Relaxed structures from a DFT study of atomic O adsorbed on Al/Ni-terminated NiAl(110) precovered with 4.3 CO per nm²

They can include metastable forms and reference structures, such as a clean host or a free molecule. Learned potentials proposed many of the starting structures, and made any amorphous part.

A slab (Al32C4Ni32O5), relaxed in rev-vdW-DF2 with the first 32 atoms held:
73
Lattice="9.9787 0 0 -3.3262 9.408 0 0 0 22.5" pbc="T T F"
Ni 0 0 6
Al 2.495 0 6
Ni 4.989 0 6
Al 7.484 0 6
Al -0.832 2.352 6
Ni 1.663 2.352 6
Al 4.158 2.352 6
Ni 6.652 2.352 6
Ni -1.663 4.704 6
Al 0.832 4.704 6
Ni 3.326 4.704 6
Al 5.821 4.704 6
Al -2.495 7.056 6
Ni 0 7.056 6
Al 2.495 7.056 6
Ni 4.989 7.056 6
Al 0.832 1.176 8.037
Ni 3.326 1.176 8.037
Al 5.821 1.176 8.037
Ni 8.316 1.176 8.037
Ni 0 3.528 8.037
Al 2.495 3.528 8.037
Ni 4.989 3.528 8.037
Al 7.484 3.528 8.037
Al -0.832 5.88 8.037
Ni 1.663 5.88 8.037
Al 4.158 5.88 8.037
Ni 6.653 5.88 8.037
Ni -1.663 8.232 8.037
Al 0.832 8.232 8.037
Ni 3.326 8.232 8.037
Al 5.821 8.232 8.037
Ni 6.65 2.354 10.043
Al 0.823 4.672 10.041
Ni 3.317 4.711 10.021
Ni -0.006 7.06 9.988
Al 2.521 7.075 10.041
Ni -3.323 9.406 10.005
Al 2.508 0.016 10.05
Al 4.159 2.333 10.068
Al -0.791 2.363 10.067
Ni -1.652 4.7 10.109
Al 5.84 4.709 10.068
Al 7.473 7.038 10.051
Ni 1.671 9.398 10.11
Al 4.161 9.366 10.067
Ni 1.71 2.372 10.174
Ni 4.986 7.006 10.174
Ni 8.361 1.144 11.947
Ni 1.622 5.909 11.852
Ni -1.643 8.217 11.942
Ni 5.156 3.411 11.966
Al 0.829 1.105 12.122
Al 5.908 1.141 12.106
Al 7.546 3.458 12.106
Al -0.78 5.917 12.1
Al 0.814 8.171 12.1
Al 5.887 8.258 12.122
Ni 3.333 1.099 12.164
Ni 0.072 3.514 12.224
Al 2.55 3.556 12.181
Al 4.149 5.819 12.181
Ni 6.727 5.899 12.164
Ni 3.363 8.169 12.224
O 3.838 4.342 13.175
C 3.455 1.307 13.915
C 6.571 5.715 13.915
C 0.131 3.602 13.984
C 3.298 8.086 13.984
O 3.51 1.392 15.065
O 0.15 3.654 15.138
O 6.509 5.635 15.066
O 3.253 8.051 15.138

A slab (Al32C4Ni32O5), relaxed in rev-vdW-DF2 with the first 32 atoms held:
73
Lattice="9.9787 0 0 -3.3262 9.408 0 0 0 22.5" pbc="T T F"
Ni 0 0 6
Al 2.495 0 6
Ni 4.989 0 6
Al 7.484 0 6
Al -0.832 2.352 6
Ni 1.663 2.352 6
Al 4.158 2.352 6
Ni 6.652 2.352 6
Ni -1.663 4.704 6
Al 0.832 4.704 6
Ni 3.326 4.704 6
Al 5.821 4.704 6
Al -2.495 7.056 6
Ni 0 7.056 6
Al 2.495 7.056 6
Ni 4.989 7.056 6
Al 0.832 1.176 8.037
Ni 3.326 1.176 8.037
Al 5.821 1.176 8.037
Ni 8.316 1.176 8.037
Ni 0 3.528 8.037
Al 2.495 3.528 8.037
Ni 4.989 3.528 8.037
Al 7.484 3.528 8.037
Al -0.832 5.88 8.037
Ni 1.663 5.88 8.037
Al 4.158 5.88 8.037
Ni 6.653 5.88 8.037
Ni -1.663 8.232 8.037
Al 0.832 8.232 8.037
Ni 3.326 8.232 8.037
Al 5.821 8.232 8.037
Ni 6.658 2.348 10.043
Al 0.828 4.668 10.042
Ni 3.322 4.707 10.021
Ni 0.001 7.055 9.989
Al 2.527 7.071 10.042
Ni -3.316 9.401 10.004
Al 2.515 0.011 10.051
Al 4.165 2.329 10.068
Al -0.785 2.359 10.067
Ni -1.647 4.696 10.108
Al 5.845 4.704 10.068
Al 7.48 7.033 10.051
Ni 1.676 9.396 10.108
Al 4.167 9.361 10.067
Ni 1.716 2.367 10.174
Ni 4.993 7.001 10.174
Ni 8.373 1.135 11.946
Ni 1.633 5.901 11.853
Ni -1.629 8.208 11.943
Ni 5.168 3.401 11.966
Al 0.842 1.094 12.12
Al 5.92 1.131 12.106
Al 7.558 3.45 12.105
Al -0.768 5.905 12.102
Al 0.828 8.164 12.101
Al 5.901 8.249 12.121
Ni 3.348 1.091 12.163
Ni 0.086 3.499 12.226
Al 2.56 3.549 12.181
Al 4.161 5.81 12.18
Ni 6.74 5.888 12.163
Ni 3.381 8.158 12.225
O 3.85 4.334 13.175
C 3.483 1.302 13.913
C 6.586 5.692 13.913
C 0.152 3.554 13.987
C 3.342 8.063 13.986
O 3.549 1.39 15.063
O 0.18 3.58 15.142
O 6.527 5.601 15.063
O 3.32 8.017 15.14

A slab (Al32C4Ni32O5), relaxed in rev-vdW-DF2 with the first 32 atoms held:
73
Lattice="9.9787 0 0 -3.3262 9.408 0 0 0 22.5" pbc="T T F"
Ni 0 0 6
Al 2.495 0 6
Ni 4.989 0 6
Al 7.484 0 6
Al -0.832 2.352 6
Ni 1.663 2.352 6
Al 4.158 2.352 6
Ni 6.652 2.352 6
Ni -1.663 4.704 6
Al 0.832 4.704 6
Ni 3.326 4.704 6
Al 5.821 4.704 6
Al -2.495 7.056 6
Ni 0 7.056 6
Al 2.495 7.056 6
Ni 4.989 7.056 6
Al 0.832 1.176 8.037
Ni 3.326 1.176 8.037
Al 5.821 1.176 8.037
Ni 8.316 1.176 8.037
Ni 0 3.528 8.037
Al 2.495 3.528 8.037
Ni 4.989 3.528 8.037
Al 7.484 3.528 8.037
Al -0.832 5.88 8.037
Ni 1.663 5.88 8.037
Al 4.158 5.88 8.037
Ni 6.653 5.88 8.037
Ni -1.663 8.232 8.037
Al 0.832 8.232 8.037
Ni 3.326 8.232 8.037
Al 5.821 8.232 8.037
Al -0.796 2.349 10.027
Ni 6.663 2.359 10.047
Al 0.818 4.688 10.01
Ni 3.304 4.706 10.015
Ni -0.044 7.07 10.031
Al 2.506 0.002 10.085
Ni 5.001 0.001 10.095
Al 4.173 2.341 10.064
Ni 1.746 2.362 10.107
Al 5.826 4.702 10.064
Ni 8.295 4.71 10.06
Al 2.505 7.068 10.05
Al 7.474 7.054 10.082
Ni -3.282 9.401 10.056
Al 4.176 9.367 10.067
Ni 4.974 6.989 10.165
Ni 1.578 5.87 11.868
Ni 8.399 1.179 11.952
Ni 5.165 3.404 11.97
Ni 0.039 3.519 11.976
Ni 3.39 1.131 12.146
Al 5.939 1.14 12.09
Al 0.843 1.206 12.137
Al 7.583 3.469 12.142
Al -0.794 5.824 12.125
Ni 6.673 5.874 12.145
Al 0.854 8.168 12.065
Al 5.846 8.262 12.089
Al 2.471 3.565 12.241
Al 4.114 5.812 12.171
Ni -1.639 8.216 12.186
Ni 3.361 8.168 12.232
O 3.846 4.32 13.153
C 3.598 1.355 13.889
C 6.478 5.664 13.892
C 3.29 8.095 13.994
C -1.614 8.209 13.955
O 3.717 1.455 15.034
O 6.384 5.559 15.038
O 3.24 8.062 15.147
O -1.602 8.208 15.11

A slab (Al32C4Ni32O5), relaxed in rev-vdW-DF2 with the first 32 atoms held:
73
Lattice="9.9787 0 0 -3.3262 9.408 0 0 0 22.5" pbc="T T F"
Ni 0 0 6
Al 2.495 0 6
Ni 4.989 0 6
Al 7.484 0 6
Al -0.832 2.352 6
Ni 1.663 2.352 6
Al 4.158 2.352 6
Ni 6.652 2.352 6
Ni -1.663 4.704 6
Al 0.832 4.704 6
Ni 3.326 4.704 6
Al 5.821 4.704 6
Al -2.495 7.056 6
Ni 0 7.056 6
Al 2.495 7.056 6
Ni 4.989 7.056 6
Al 0.832 1.176 8.037
Ni 3.326 1.176 8.037
Al 5.821 1.176 8.037
Ni 8.316 1.176 8.037
Ni 0 3.528 8.037
Al 2.495 3.528 8.037
Ni 4.989 3.528 8.037
Al 7.484 3.528 8.037
Al -0.832 5.88 8.037
Ni 1.663 5.88 8.037
Al 4.158 5.88 8.037
Ni 6.653 5.88 8.037
Ni -1.663 8.232 8.037
Al 0.832 8.232 8.037
Ni 3.326 8.232 8.037
Al 5.821 8.232 8.037
Al 2.513 0.015 10.05
Al 0.827 4.692 9.999
Ni 3.316 4.696 10.017
Ni -0.026 7.058 9.988
Al 2.507 7.057 10.046
Ni -0.002 0.023 10.053
Al -0.812 2.342 10.071
Al 4.178 2.332 10.076
Ni 6.67 2.349 10.082
Ni 1.741 2.371 10.101
Ni -1.666 4.719 10.054
Al 5.833 4.701 10.073
Al 7.463 7.046 10.055
Ni 1.682 9.39 10.104
Al 4.179 9.385 10.101
Ni 4.969 7 10.164
Ni 1.585 5.859 11.87
Ni -1.648 8.224 11.935
Ni 5.173 3.391 11.983
Ni 0.07 3.566 11.953
Al 5.903 1.119 12.093
Al 0.893 1.175 12.104
Al 7.577 3.53 12.097
Al 0.803 8.146 12.087
Al 5.88 8.245 12.097
Ni 3.37 1.086 12.172
Ni 8.414 1.186 12.241
Al 4.14 5.791 12.168
Al -0.793 5.879 12.157
Ni 6.702 5.922 12.173
Ni 3.333 8.122 12.199
Al 2.492 3.557 12.251
O 3.857 4.317 13.171
C 3.531 1.273 13.923
C 6.529 5.76 13.925
C 8.484 1.235 14.009
C 3.257 7.991 13.957
O 3.607 1.346 15.073
O 6.454 5.694 15.076
O 3.2 7.915 15.108
O 8.532 1.276 15.162

A slab (Al32C4Ni32O4), relaxed in rev-vdW-DF2 with the first 32 atoms held:
72
Lattice="9.9787 0 0 -3.3262 9.408 0 0 0 22.5" pbc="T T F"
Ni 0 0 6
Al 2.495 0 6
Ni 4.989 0 6
Al 7.484 0 6
Al -0.832 2.352 6
Ni 1.663 2.352 6
Al 4.158 2.352 6
Ni 6.652 2.352 6
Ni -1.663 4.704 6
Al 0.832 4.704 6
Ni 3.326 4.704 6
Al 5.821 4.704 6
Al -2.495 7.056 6
Ni 0 7.056 6
Al 2.495 7.056 6
Ni 4.989 7.056 6
Al 0.832 1.176 8.037
Ni 3.326 1.176 8.037
Al 5.821 1.176 8.037
Ni 8.316 1.176 8.037
Ni 0 3.528 8.037
Al 2.495 3.528 8.037
Ni 4.989 3.528 8.037
Al 7.484 3.528 8.037
Al -0.832 5.88 8.037
Ni 1.663 5.88 8.037
Al 4.158 5.88 8.037
Ni 6.653 5.88 8.037
Ni -1.663 8.232 8.037
Al 0.832 8.232 8.037
Ni 3.326 8.232 8.037
Al 5.821 8.232 8.037
Ni 6.655 2.35 10.009
Ni 3.329 4.702 10.009
Ni 0.002 7.054 10.009
Ni -3.324 9.406 10.009
Al 2.513 0.021 10.063
Al 4.144 2.328 10.063
Al -0.813 2.373 10.063
Ni 1.665 2.35 10.134
Ni -1.661 4.702 10.133
Al 0.818 4.68 10.063
Al 5.839 4.725 10.063
Al 7.471 7.032 10.063
Al 2.513 7.077 10.063
Ni 4.992 7.054 10.134
Ni 1.665 9.407 10.133
Al 4.144 9.384 10.063
Ni 8.32 1.173 11.936
Ni 4.994 3.525 11.936
Ni 1.668 5.877 11.936
Ni -1.659 8.229 11.936
Al 0.803 1.125 12.109
Al 5.859 1.22 12.109
Al 7.455 3.477 12.109
Al 2.533 3.572 12.109
Al 4.129 5.829 12.109
Al -0.793 5.924 12.109
Al 0.803 8.181 12.109
Al 5.86 8.276 12.109
Ni 3.332 1.172 12.216
Ni 0.006 3.524 12.216
Ni 6.658 5.876 12.216
Ni 3.332 8.228 12.216
C 3.337 1.167 13.981
C 0.013 3.515 13.981
C 6.664 5.873 13.981
C 3.342 8.224 13.981
O 3.342 1.164 15.136
O 0.018 3.51 15.136
O 6.669 5.87 15.136
O 3.349 8.221 15.136
